Relaxed structures: Zr(0001) on YF3(010) (β-YF3 structure)

The metal film is strained to fit the substrate, and the learned potential PET-MAD placed it. DFT then relaxed the substrate's upper half and the film's two nearest planes, with the rest of the film rigid.

The substrate's slab alone (96 F and 32 Y atoms), relaxed in r2SCAN+rVV10:
128
Lattice="0 6.3644 0 -17.3874 0 0 0 0 33.6603" pbc="T T F"
F -13.648 1.011 5.5
F -9.301 1.011 5.5
F -4.954 1.011 5.5
F -0.607 1.011 5.5
F -14.611 4.194 5.5
F -10.264 4.194 5.5
F -5.917 4.194 5.5
F -1.57 4.194 5.5
F -15.669 0.136 6.714
F -11.323 0.136 6.714
F -6.976 0.136 6.714
F -2.629 0.136 6.714
F -16.935 3.318 6.714
F -12.589 3.318 6.714
F -8.242 3.318 6.714
F -3.895 3.318 6.714
Y -14.867 2.38 6.757
Y -10.521 2.38 6.757
Y -6.174 2.38 6.757
Y -1.827 2.38 6.757
Y -13.39 5.563 6.757
Y -9.044 5.563 6.757
Y -4.697 5.563 6.757
Y -0.35 5.563 6.757
F -13.6 1.054 8.074
F -9.253 1.054 8.074
F -4.906 1.054 8.074
F -0.559 1.054 8.074
F -14.658 4.236 8.074
F -10.311 4.236 8.074
F -5.964 4.236 8.074
F -1.617 4.236 8.074
F -15.743 2.139 8.891
F -11.397 2.139 8.891
F -7.05 2.139 8.891
F -2.703 2.139 8.891
F -16.86 5.321 8.892
F -12.514 5.321 8.892
F -8.167 5.321 8.892
F -3.82 5.321 8.892
Y -17.106 0.831 10.19
Y -12.759 0.831 10.19
Y -8.412 0.831 10.19
Y -4.065 0.831 10.19
F -13.418 3.042 10.198
F -9.072 3.042 10.198
F -4.725 3.042 10.198
F -0.378 3.042 10.198
Y -15.497 4.013 10.191
Y -11.15 4.013 10.191
Y -6.803 4.013 10.191
Y -2.457 4.013 10.191
F -14.838 6.225 10.197
F -10.491 6.225 10.197
F -6.144 6.225 10.197
F -1.797 6.225 10.197
F -15.728 2.126 11.468
F -11.381 2.126 11.468
F -7.034 2.126 11.468
F -2.687 2.126 11.468
F -16.874 5.308 11.468
F -12.527 5.308 11.468
F -8.18 5.308 11.468
F -3.833 5.308 11.468
F -13.554 1.056 12.332
F -9.207 1.056 12.332
F -4.861 1.056 12.332
F -0.514 1.056 12.332
F -14.7 4.239 12.332
F -10.353 4.239 12.332
F -6.007 4.239 12.332
F -1.66 4.239 12.332
F -15.592 0.137 13.6
F -11.245 0.137 13.6
F -6.898 0.137 13.6
F -2.551 0.137 13.6
Y -14.933 2.349 13.607
Y -10.586 2.349 13.607
Y -6.239 2.349 13.607
Y -1.892 2.349 13.607
F -17.011 3.32 13.6
F -12.664 3.32 13.6
F -8.317 3.32 13.6
F -3.971 3.32 13.6
Y -13.324 5.531 13.607
Y -8.977 5.531 13.607
Y -4.63 5.531 13.607
Y -0.283 5.531 13.607
F -13.57 1.04 14.906
F -9.223 1.04 14.906
F -4.876 1.04 14.906
F -0.53 1.04 14.906
F -14.687 4.222 14.906
F -10.34 4.222 14.906
F -5.994 4.222 14.906
F -1.647 4.222 14.906
F -15.773 2.123 15.72
F -11.426 2.123 15.72
F -7.08 2.123 15.72
F -2.733 2.123 15.72
F -16.831 5.306 15.72
F -12.485 5.306 15.72
F -8.138 5.306 15.72
F -3.791 5.306 15.72
Y -17.04 0.795 17.037
Y -12.694 0.795 17.037
Y -8.347 0.795 17.037
Y -4 0.795 17.037
Y -15.565 3.978 17.036
Y -11.218 3.978 17.036
Y -6.871 3.978 17.036
Y -2.524 3.978 17.036
F -13.496 3.04 17.08
F -9.149 3.04 17.08
F -4.803 3.04 17.08
F -0.456 3.04 17.08
F -14.762 6.222 17.08
F -10.415 6.222 17.08
F -6.068 6.222 17.08
F -1.721 6.222 17.08
F -15.821 2.165 18.293
F -11.474 2.165 18.293
F -7.128 2.165 18.293
F -2.781 2.165 18.293
F -16.784 5.347 18.293
F -12.437 5.347 18.293
F -8.09 5.347 18.293
F -3.743 5.347 18.293

The strained film alone (48 Zr atoms), relaxed in r2SCAN+rVV10:
48
Lattice="0 6.3644 0 -17.3874 0 0 0 0 33.6603" pbc="T T F"
Zr -12.271 1.586 20.594
Zr -6.475 1.586 20.594
Zr -0.679 1.586 20.594
Zr -15.169 3.177 20.594
Zr -9.373 3.177 20.594
Zr -3.577 3.177 20.594
Zr -12.271 4.769 20.594
Zr -6.475 4.769 20.594
Zr -0.679 4.769 20.594
Zr -15.169 6.36 20.594
Zr -9.373 6.36 20.594
Zr -3.577 6.36 20.594
Zr -16.272 1.572 22.997
Zr -10.476 1.572 22.997
Zr -4.68 1.572 22.997
Zr -13.374 3.163 22.997
Zr -7.578 3.163 22.997
Zr -1.782 3.163 22.997
Zr -16.272 4.754 22.997
Zr -10.476 4.754 22.997
Zr -4.68 4.754 22.997
Zr -13.374 6.345 22.997
Zr -7.578 6.345 22.997
Zr -1.782 6.345 22.997
Zr -12.224 1.573 25.643
Zr -6.428 1.573 25.643
Zr -0.633 1.573 25.643
Zr -15.122 3.164 25.643
Zr -9.326 3.164 25.643
Zr -3.531 3.164 25.643
Zr -12.224 4.755 25.643
Zr -6.428 4.755 25.643
Zr -0.633 4.755 25.643
Zr -15.122 6.347 25.643
Zr -9.326 6.347 25.643
Zr -3.531 6.347 25.643
Zr -16.088 1.573 28.212
Zr -10.292 1.573 28.212
Zr -4.497 1.573 28.212
Zr -13.19 3.164 28.212
Zr -7.394 3.164 28.212
Zr -1.599 3.164 28.212
Zr -16.088 4.756 28.212
Zr -10.292 4.756 28.212
Zr -4.497 4.756 28.212
Zr -13.19 6.347 28.212
Zr -7.394 6.347 28.212
Zr -1.599 6.347 28.212
